Relaxed structures: I41/amd Mo2N(100) on Cmcm ZrSi2(010)

2 cells of Mo2N(100) on 5 of ZrSi2(010), with [001] along [10-2]; the film is strained by +3.6% and −3.4% in the plane and −0.3% along its normal. The learned potential PET-MAD placed the film on the substrate, for up to three pairs of terminations. DFT then relaxed up to 6 Å on each side of the interface, with the rest of the substrate held and the rest of the film rigid, and the same atoms of each slab alone.

The interface (48 Mo, 24 N, 40 Si and 20 Zr atoms), relaxed in r2SCAN+rVV10:
132
Lattice="-7.3272 3.682 0 -3.6636 -7.3641 0 0 0 40.32" pbc="T T F"
Si -4.582 -5.525 7.313
Si -8.246 -1.843 7.313
Si -4.582 -1.843 7.313
Si -0.919 -1.843 7.313
Si -4.582 1.839 7.313
Zr -10.078 -3.683 7.902
Zr -6.414 -3.683 7.902
Zr -2.751 -3.683 7.902
Zr -6.414 -0.001 7.902
Zr -2.751 -0.001 7.902
Si -6.412 -5.522 10.016
Si -2.748 -5.522 10.016
Si -8.245 -3.681 10.019
Si -4.581 -3.681 10.019
Si -6.412 -1.84 10.016
Si -2.748 -1.84 10.016
Si -8.245 0.001 10.019
Si -4.581 0.001 10.019
Si -0.918 0.001 10.019
Si -6.412 1.842 10.016
Zr -4.58 -5.523 12.166
Zr -8.243 -1.841 12.166
Zr -4.58 -1.841 12.166
Zr -0.916 -1.841 12.166
Zr -4.58 1.841 12.166
Si -10.075 -3.682 12.961
Si -6.411 -3.682 12.961
Si -2.748 -3.682 12.961
Si -6.411 0 12.961
Si -2.748 0 12.961
Si -8.243 -3.682 14.502
Si -4.58 -3.682 14.502
Si -8.243 0 14.502
Si -4.58 0 14.502
Si -0.916 0 14.502
Zr -6.411 -5.523 15.297
Zr -2.748 -5.523 15.297
Zr -6.411 -1.841 15.297
Zr -2.748 -1.841 15.297
Zr -6.411 1.841 15.297
Si -10.072 -3.69 17.435
Si -4.578 -1.856 17.444
Si -2.763 0 17.43
Si -4.586 1.859 17.428
Si -4.574 -5.543 17.458
Si -6.38 -3.69 17.451
Si -2.75 -3.675 17.479
Si -8.251 -1.821 17.465
Si -6.426 0.004 17.458
Si -8.244 1.834 17.452
Zr -8.177 -3.668 19.528
Zr -0.973 -0.043 19.545
Zr -4.604 0.056 19.519
Zr -4.546 -3.772 19.656
Zr -8.248 0.021 19.7
Si -2.863 -1.8 20.109
Si -10.08 -1.966 20.246
Si -6.374 -1.865 20.323
Si -6.296 1.868 20.41
Si -6.486 -5.493 20.721
N -4.201 -4.085 22.227
Mo -6.083 -3.379 22.233
Mo -6.226 -0.409 22.264
N -8.278 0.106 22.272
Mo -4.445 -6.094 22.352
Mo -8.358 -4.784 22.367
Mo -2.818 -2.713 22.46
Mo -8.925 -1.852 22.469
N -1.802 -0.703 22.455
Mo -3.584 0.107 22.477
N -10.04 -3.569 22.566
Mo -7.437 2.043 22.602
Mo -3.672 -4.485 24.42
N -5.591 -3.498 24.4
N -6.404 -0.784 24.442
Mo -6.306 -5.417 24.507
N -8.227 -4.495 24.52
Mo -4.506 -1.775 24.504
Mo -8.323 0.137 24.473
N -3.77 0.183 24.507
Mo -10.113 -3.509 24.568
Mo -7.475 -2.553 24.601
Mo -1.899 -0.753 24.553
Mo -5.685 1.137 24.592
Mo -4.783 -6.202 26.575
N -3.646 -4.478 26.573
Mo -8.296 -4.427 26.633
Mo -5.552 -3.522 26.627
Mo -2.944 -2.526 26.57
Mo -9.086 -1.738 26.618
Mo -6.466 -0.775 26.63
N -8.379 0.208 26.6
Mo -3.694 0.152 26.629
Mo -7.213 1.91 26.646
N -10.232 -3.473 26.69
N -1.773 -0.814 26.662
Mo -6.314 -5.443 28.702
Mo -3.728 -4.437 28.706
Mo -10.084 -3.552 28.699
Mo -7.495 -2.543 28.702
Mo -4.483 -1.761 28.702
Mo -1.897 -0.755 28.706
Mo -8.252 0.13 28.699
Mo -5.663 1.139 28.702
N -8.197 -4.493 28.784
N -5.619 -3.493 28.778
N -6.365 -0.811 28.784
N -3.787 0.189 28.778
Mo -4.81 -6.198 30.828
N -3.613 -4.497 30.802
N -10.21 -3.487 30.795
Mo -2.978 -2.516 30.828
Mo -9.006 -1.79 30.831
N -1.781 -0.815 30.802
N -8.378 0.195 30.795
Mo -7.174 1.892 30.831
Mo -8.268 -4.464 30.925
Mo -5.553 -3.525 30.919
Mo -6.437 -0.782 30.925
Mo -3.721 0.157 30.919
Mo -3.58 -4.515 32.791
Mo -10.222 -3.476 32.786
Mo -1.748 -0.833 32.791
Mo -8.391 0.206 32.786
Mo -6.508 -5.345 32.857
Mo -7.29 -2.653 32.858
Mo -4.676 -1.663 32.857
Mo -5.459 1.029 32.858
N -8.412 -4.394 33.161
N -5.393 -3.603 33.161
N -6.58 -0.712 33.161
N -3.561 0.079 33.161

The strained slab of I41/amd Mo2N(100) alone (48 Mo and 24 N atoms), relaxed in r2SCAN+rVV10:
72
Lattice="-7.3272 3.682 0 -3.6636 -7.3641 0 0 0 24" pbc="T T F"
N -3.797 -4.395 6.582
N -9.933 -3.609 6.582
N -1.965 -0.713 6.582
N -8.101 0.073 6.582
Mo -4.515 -6.333 6.845
Mo -8.069 -4.548 6.813
Mo -5.662 -3.456 6.813
Mo -2.683 -2.651 6.845
Mo -9.216 -1.67 6.845
Mo -6.237 -0.866 6.813
Mo -3.831 0.226 6.813
Mo -7.384 2.012 6.845
N -8.178 -4.491 8.813
Mo -3.649 -4.467 8.79
Mo -10.082 -3.536 8.79
N -5.553 -3.513 8.811
N -6.346 -0.809 8.813
Mo -1.817 -0.785 8.79
Mo -8.25 0.146 8.79
N -3.721 0.169 8.811
Mo -6.254 -5.461 8.891
Mo -7.476 -2.543 8.893
Mo -4.422 -1.779 8.891
Mo -5.645 1.139 8.893
N -3.586 -4.498 10.921
N -10.147 -3.505 10.917
N -1.754 -0.816 10.921
N -8.315 0.177 10.917
Mo -4.714 -6.232 10.973
Mo -8.238 -4.462 10.98
Mo -5.495 -3.541 10.978
Mo -2.882 -2.55 10.973
Mo -9.019 -1.771 10.972
Mo -6.406 -0.78 10.98
Mo -3.663 0.141 10.978
Mo -7.187 1.911 10.971
Mo -6.272 -5.452 13.026
Mo -3.686 -4.446 13.03
Mo -10.041 -3.561 13.023
Mo -7.452 -2.552 13.026
Mo -4.44 -1.77 13.026
Mo -1.854 -0.764 13.03
Mo -8.209 0.121 13.023
Mo -5.621 1.13 13.026
N -8.155 -4.502 13.108
N -5.576 -3.502 13.102
N -6.323 -0.819 13.108
N -3.744 0.18 13.102
N -3.57 -4.506 15.126
N -10.167 -3.496 15.119
N -1.738 -0.824 15.126
N -8.335 0.186 15.119
Mo -4.768 -6.207 15.152
Mo -8.226 -4.472 15.249
Mo -5.511 -3.534 15.243
Mo -2.936 -2.525 15.152
Mo -8.963 -1.799 15.155
Mo -6.394 -0.79 15.249
Mo -3.679 0.148 15.243
Mo -7.131 1.883 15.155
Mo -3.537 -4.524 17.115
Mo -10.18 -3.485 17.11
Mo -1.705 -0.842 17.115
Mo -8.348 0.197 17.11
Mo -6.465 -5.354 17.181
Mo -7.248 -2.662 17.181
Mo -4.633 -1.672 17.181
Mo -5.416 1.02 17.181
N -8.369 -4.402 17.485
N -5.35 -3.612 17.485
N -6.537 -0.72 17.485
N -3.518 0.07 17.485

The interface (48 Mo, 24 N, 40 Si and 20 Zr atoms), relaxed in r2SCAN+rVV10:
132
Lattice="-7.3272 3.682 0 -3.6636 -7.3641 0 0 0 40.32" pbc="T T F"
Si -6.416 -5.528 7.32
Si -2.752 -5.528 7.32
Si -8.241 -3.681 7.321
Si -4.578 -3.681 7.321
Si -6.416 -1.846 7.32
Si -2.752 -1.846 7.32
Si -8.241 0.001 7.321
Si -4.578 0.001 7.321
Si -0.914 0.001 7.321
Si -6.416 1.836 7.32
Zr -4.581 -5.526 9.494
Zr -8.245 -1.844 9.494
Zr -4.581 -1.844 9.494
Zr -0.917 -1.844 9.494
Zr -4.581 1.838 9.494
Si -10.076 -3.684 10.236
Si -6.413 -3.684 10.236
Si -2.749 -3.684 10.236
Si -6.413 -0.002 10.236
Si -2.749 -0.002 10.236
Si -8.243 -3.682 11.794
Si -4.58 -3.682 11.794
Si -8.243 0 11.794
Si -4.58 0 11.794
Si -0.916 0 11.794
Zr -6.411 -5.523 12.589
Zr -2.748 -5.523 12.589
Zr -6.411 -1.841 12.589
Zr -2.748 -1.841 12.589
Zr -6.411 1.841 12.589
Si -4.58 -5.523 14.728
Si -10.075 -3.682 14.726
Si -6.411 -3.682 14.726
Si -2.748 -3.682 14.726
Si -8.243 -1.841 14.728
Si -4.58 -1.841 14.728
Si -0.916 -1.841 14.728
Si -6.411 0 14.726
Si -2.748 0 14.726
Si -4.58 1.841 14.728
Zr -0.895 -0.006 16.816
Zr -8.267 -3.696 16.873
Zr -4.539 -3.624 16.866
Zr -8.294 -0.04 16.861
Zr -4.56 0.007 16.851
Si -6.426 -1.838 17.656
Si -6.234 -5.522 17.764
Si -2.64 -1.781 17.839
Si -6.542 1.809 17.755
Si -2.919 -5.546 17.951
Si -4.553 1.787 18.996
Si -8.253 -1.836 19.207
Si -4.603 -1.793 19.191
Zr -9.839 -3.83 19.944
Zr -6.332 -3.689 19.865
Zr -6.521 -0.006 19.874
Zr -2.832 0.066 19.933
Zr -2.744 -3.54 19.965
Si -4.456 -5.612 20.188
Si -0.863 -1.667 20.766
Mo -4.938 -1.669 21.871
N -4.188 0.299 22.022
N -9.009 -4.197 22.145
N -6.234 -3.364 22.105
Mo -8.115 -2.347 22.082
N -6.786 -0.657 22.104
Mo -3.768 -6.99 22.264
Mo -6.805 -5.369 22.345
Mo -4.272 -4.245 22.36
Mo -6.16 1.333 22.398
Mo -2.487 -0.833 22.529
Mo -8.675 0.213 22.451
Mo -8.772 -4.301 24.31
Mo -6.121 -3.374 24.26
Mo -6.956 -0.676 24.276
Mo -4.265 0.265 24.346
Mo -5.327 -6.095 24.397
N -4.184 -4.375 24.428
N -10.713 -3.386 24.387
Mo -9.604 -1.653 24.39
Mo -7.715 2.036 24.442
Mo -3.51 -2.429 24.47
N -2.31 -0.715 24.527
N -8.9 0.311 24.47
Mo -6.896 -5.294 26.437
N -6.148 -3.37 26.444
N -6.958 -0.665 26.444
N -4.348 0.316 26.437
N -8.77 -4.352 26.453
Mo -4.267 -4.327 26.546
Mo -8.04 -2.415 26.471
Mo -5.064 -1.632 26.475
Mo -8.854 0.271 26.541
Mo -6.229 1.265 26.496
Mo -10.646 -3.403 26.551
Mo -2.461 -0.627 26.558
Mo -5.323 -6.089 28.576
Mo -8.883 -4.301 28.579
Mo -6.08 -3.416 28.572
Mo -3.491 -2.407 28.576
Mo -9.637 -1.625 28.575
Mo -7.052 -0.619 28.579
Mo -4.248 0.266 28.572
Mo -7.806 2.057 28.575
N -4.193 -4.357 28.657
N -10.774 -3.357 28.651
N -2.361 -0.674 28.657
N -8.942 0.325 28.651
Mo -6.833 -5.336 30.705
N -8.768 -4.361 30.675
N -6.206 -3.351 30.668
Mo -8.133 -2.38 30.702
Mo -5.002 -1.654 30.705
N -6.936 -0.679 30.675
N -4.374 0.331 30.668
Mo -6.301 1.302 30.702
Mo -4.264 -4.327 30.798
Mo -10.708 -3.389 30.793
Mo -2.432 -0.645 30.798
Mo -8.876 0.293 30.793
Mo -5.118 -6.199 32.731
Mo -8.735 -4.379 32.664
Mo -6.218 -3.34 32.659
Mo -3.286 -2.517 32.731
Mo -9.831 -1.527 32.73
Mo -6.903 -0.697 32.664
Mo -4.386 0.342 32.659
Mo -7.999 2.155 32.73
N -4.407 -4.257 33.035
N -10.548 -3.467 33.035
N -2.576 -0.575 33.035
N -8.716 0.215 33.035

The interface (48 Mo, 24 N, 40 Si and 20 Zr atoms), relaxed in r2SCAN+rVV10:
132
Lattice="-7.3272 3.682 0 -3.6636 -7.3641 0 0 0 40.32" pbc="T T F"
Zr -8.247 -3.683 7.456
Zr -4.583 -3.683 7.456
Zr -8.247 -0.001 7.456
Zr -4.583 -0.001 7.456
Zr -0.92 -0.001 7.456
Si -6.413 -5.526 7.794
Si -2.75 -5.526 7.794
Si -6.413 -1.844 7.794
Si -2.75 -1.844 7.794
Si -6.413 1.838 7.794
Si -4.581 -5.524 9.481
Si -8.244 -1.842 9.481
Si -4.581 -1.842 9.481
Si -0.917 -1.842 9.481
Si -4.581 1.84 9.481
Zr -10.076 -3.684 10.388
Zr -6.413 -3.684 10.388
Zr -2.749 -3.684 10.388
Zr -6.413 -0.002 10.388
Zr -2.749 -0.002 10.388
Si -6.411 -5.523 12.5
Si -2.748 -5.523 12.5
Si -8.243 -3.682 12.502
Si -4.58 -3.682 12.502
Si -6.411 -1.841 12.5
Si -2.748 -1.841 12.5
Si -8.243 0 12.502
Si -4.58 0 12.502
Si -0.916 0 12.502
Si -6.411 1.841 12.5
Zr -4.58 -5.523 14.638
Zr -8.243 -1.841 14.638
Zr -4.58 -1.841 14.638
Zr -0.916 -1.841 14.638
Zr -4.58 1.841 14.638
Si -10.075 -3.682 15.433
Si -6.411 -3.682 15.433
Si -2.748 -3.682 15.433
Si -6.411 0 15.433
Si -2.748 0 15.433
Si -4.579 -3.662 16.972
Si -8.252 -3.648 16.968
Si -8.237 -0.021 16.967
Si -4.57 -0.02 16.96
Si -0.927 0.003 16.973
Zr -2.759 -5.517 17.732
Zr -6.403 1.84 17.738
Zr -6.44 -5.484 17.769
Zr -2.725 -1.873 17.814
Zr -6.414 -1.83 17.838
Si -4.621 -5.464 19.79
Si -2.857 -3.774 19.83
Si -3.063 0.058 19.766
Si -10.293 -3.735 19.851
Si -6.184 0.017 19.95
Si -8.063 1.667 19.938
Si -4.696 2.033 19.915
Si -6.511 -3.73 19.994
Si -4.602 -1.966 19.951
Si -8.15 -1.726 20.402
N -2.643 0.054 21.456
Mo -8.918 -3.691 21.971
Mo -7.28 0.069 22.151
Mo -4.415 0.832 22.24
N -3.467 -6.444 22.349
Mo -5.397 -5.513 22.287
Mo -2.583 -4.584 22.302
Mo -6.306 -2.66 22.271
Mo -3.619 -1.724 22.343
N -4.467 -3.651 22.397
N -1.781 -2.694 22.395
Mo -0.9 -0.838 22.367
Mo -7.157 -4.613 24.219
Mo -5.316 -0.906 24.244
N -9.073 -3.64 24.259
Mo -8.288 -1.737 24.304
N -7.201 0.05 24.32
N -4.568 1.007 24.311
Mo -3.666 -6.359 24.369
Mo -4.514 -3.628 24.387
N -6.41 -2.676 24.359
Mo -1.77 -2.698 24.405
Mo -2.679 0.072 24.372
Mo -6.463 1.988 24.414
Mo -5.605 -5.366 26.391
Mo -2.534 -4.619 26.447
Mo -3.8 -1.691 26.425
Mo -0.695 -0.937 26.444
N -3.722 -6.321 26.518
N -4.418 -3.67 26.53
Mo -9.123 -3.609 26.475
Mo -6.346 -2.731 26.494
N -1.897 -2.636 26.527
N -2.619 0.021 26.47
Mo -7.296 0.092 26.463
Mo -4.522 0.996 26.503
Mo -3.584 -6.396 28.55
Mo -7.141 -4.605 28.553
N -9.024 -3.655 28.634
Mo -4.556 -3.6 28.557
N -6.446 -2.656 28.629
Mo -1.752 -2.714 28.55
Mo -8.322 -1.706 28.553
Mo -5.31 -0.923 28.553
N -7.192 0.027 28.634
Mo -2.724 0.082 28.557
N -4.614 1.026 28.629
Mo -6.49 1.976 28.553
N -3.71 -6.332 30.646
N -1.878 -2.65 30.646
Mo -5.637 -5.361 30.679
Mo -2.506 -4.635 30.682
N -4.44 -3.66 30.652
Mo -3.805 -1.678 30.679
Mo -0.674 -0.953 30.682
N -2.608 0.022 30.652
Mo -9.095 -3.626 30.776
Mo -6.38 -2.687 30.77
Mo -7.263 0.056 30.776
Mo -4.548 0.995 30.77
Mo -3.722 -6.321 32.636
Mo -4.407 -3.678 32.642
Mo -1.89 -2.639 32.636
Mo -2.575 0.004 32.642
Mo -7.335 -4.507 32.708
Mo -8.118 -1.815 32.708
Mo -5.503 -0.825 32.708
Mo -6.286 1.867 32.708
N -9.239 -3.556 33.012
N -6.22 -2.766 33.012
N -7.407 0.126 33.012
N -4.388 0.916 33.012
